Relaxed structures: P63/mmc Zr(10-11) on Fm-3m Au(110)

5 cells of Zr(10-11) on 8 of Au(110), with [1-543] along [1-1-2]; the film is strained by +1.6% and −0.7% in the plane and −0.4% along its normal. The learned potential PET-MAD placed the film on the substrate, for up to three pairs of terminations. DFT then relaxed up to 6 Å on each side of the interface, with the rest of the substrate held and the rest of the film rigid, and the same atoms of each slab alone.

The interface (Au64Zr50), relaxed in r2SCAN+rVV10:
114
Lattice="5.8147 8.2232 0 -5.8147 8.2232 0 0 0 35.84" pbc="T T F"
Au -1.448 2.052 6.937
Au -4.355 6.164 6.937
Au -1.448 6.164 6.937
Au 1.46 6.164 6.937
Au -4.355 10.275 6.937
Au -1.447 10.275 6.937
Au 1.46 10.275 6.937
Au -1.448 14.387 6.937
Au -2.903 4.108 8.195
Au 0.005 4.108 8.195
Au -5.81 8.22 8.195
Au -2.903 8.22 8.195
Au 0.005 8.22 8.195
Au 2.912 8.22 8.195
Au -2.903 12.331 8.195
Au 0.005 12.331 8.195
Au -1.45 2.054 9.779
Au -4.357 6.166 9.779
Au -1.45 6.166 9.779
Au 1.458 6.166 9.779
Au -4.357 10.278 9.779
Au -1.45 10.278 9.779
Au 1.458 10.278 9.779
Au -1.45 14.389 9.779
Au 0.002 0.001 11.194
Au -2.906 4.112 11.194
Au 0.001 4.112 11.194
Au 2.909 4.112 11.194
Au -2.906 8.224 11.194
Au 0.002 8.224 11.194
Au 2.909 8.224 11.194
Au 0.001 12.336 11.194
Au -1.444 2.054 12.645
Au 1.448 2.06 12.586
Au -4.321 6.168 12.634
Au 1.382 6.168 12.648
Au -1.444 10.283 12.645
Au 1.448 10.276 12.587
Au -1.436 14.391 12.608
Au -1.443 6.168 12.705
Au 2.855 4.187 14.022
Au 2.855 8.149 14.022
Au -2.851 4.136 14.092
Au -5.759 8.155 14.098
Au -2.85 8.2 14.092
Au 0.056 12.404 14.098
Au -0.078 4.127 14.196
Au -0.077 8.208 14.194
Au -4.353 10.283 15.36
Au 1.461 10.274 15.361
Au 4.372 10.095 15.511
Au -1.443 10.463 15.511
Au -1.439 14.391 15.473
Au -4.132 6.168 15.599
Au 1.198 6.168 15.582
Au -1.3 6.167 16.666
Au 2.785 4.253 16.855
Au 2.785 8.081 16.855
Au -2.936 8.521 16.93
Au 2.879 12.037 16.928
Au 0.032 12.501 17.097
Au 0.032 16.28 17.099
Au 0.079 3.454 17.29
Au 0.078 8.877 17.29
Zr 4.163 6.167 18.467
Zr -4.184 6.166 18.552
Zr 4.156 9.743 18.582
Zr -1.658 10.815 18.582
Zr -4.356 9.615 19.133
Zr 1.458 10.946 19.133
Zr -1.569 4.693 19.156
Zr -1.57 7.638 19.157
Zr 1.566 4.592 19.366
Zr 1.567 7.748 19.367
Zr -0.276 12.803 20.961
Zr -0.273 15.979 20.958
Zr -0.289 2.884 21.304
Zr -0.29 9.453 21.303
Zr -0.248 6.168 21.429
Zr -3.068 4.582 21.641
Zr 2.99 6.17 21.602
Zr -3.066 7.762 21.645
Zr 2.882 9.465 21.598
Zr -2.933 11.099 21.599
Zr 1.058 4.525 23.645
Zr 1.058 7.814 23.645
Zr -4.756 9.459 23.645
Zr 1.058 11.103 23.645
Zr 1.058 14.393 23.645
Zr -1.608 2.882 24.085
Zr -1.608 6.172 24.085
Zr 4.206 7.816 24.085
Zr -1.608 9.461 24.085
Zr -1.608 12.75 24.085
Zr 2.346 6.166 26.068
Zr -3.469 7.811 26.068
Zr 2.346 9.456 26.068
Zr -3.469 11.1 26.068
Zr 2.346 12.745 26.068
Zr -0.299 1.239 26.592
Zr -0.299 4.528 26.592
Zr -0.299 7.817 26.592
Zr -0.299 11.107 26.592
Zr -0.299 14.396 26.592
Zr -2.333 6.165 28.42
Zr 3.482 7.809 28.42
Zr -2.333 9.454 28.42
Zr 3.482 11.099 28.42
Zr -2.332 12.743 28.42
Zr 0.9 2.88 28.854
Zr 0.9 6.169 28.854
Zr -4.915 7.813 28.854
Zr 0.9 9.458 28.854
Zr 0.9 12.747 28.854

The strained slab of P63/mmc Zr(10-11) alone (Zr50), relaxed in r2SCAN+rVV10:
50
Lattice="5.8147 8.2232 0 -5.8147 8.2232 0 0 0 23.04" pbc="T T F"
Zr -1.557 4.523 6.498
Zr 4.257 6.167 6.498
Zr -1.558 7.812 6.5
Zr 4.256 9.458 6.501
Zr -1.558 11.103 6.499
Zr 1.649 4.525 6.962
Zr -4.166 6.167 6.962
Zr 1.649 7.811 6.962
Zr -4.165 9.459 6.962
Zr 1.648 11.104 6.961
Zr -0.337 2.878 8.808
Zr -0.337 6.168 8.808
Zr 5.477 7.813 8.807
Zr -0.338 9.457 8.807
Zr -0.336 12.746 8.808
Zr -2.976 4.525 9.292
Zr 2.838 6.169 9.293
Zr -2.978 7.814 9.293
Zr 2.837 9.459 9.293
Zr -2.977 11.104 9.293
Zr 1.024 4.523 11.302
Zr 1.024 7.812 11.302
Zr -4.79 9.457 11.302
Zr 1.024 11.102 11.302
Zr 1.024 14.391 11.302
Zr -1.642 2.881 11.742
Zr -1.642 6.17 11.742
Zr 4.173 7.815 11.742
Zr -1.642 9.459 11.742
Zr -1.642 12.749 11.742
Zr 2.312 6.165 13.726
Zr -3.503 7.809 13.726
Zr 2.312 9.454 13.726
Zr -3.503 11.099 13.726
Zr 2.312 12.743 13.726
Zr -0.333 1.237 14.249
Zr -0.333 4.526 14.249
Zr -0.333 7.816 14.249
Zr -0.333 11.105 14.249
Zr -0.333 14.394 14.249
Zr -2.366 6.163 16.077
Zr 3.448 7.808 16.077
Zr -2.366 9.453 16.077
Zr 3.448 11.097 16.077
Zr -2.366 12.742 16.077
Zr 0.866 2.878 16.512
Zr 0.866 6.167 16.512
Zr -4.949 7.812 16.512
Zr 0.866 9.457 16.512
Zr 0.866 12.746 16.512
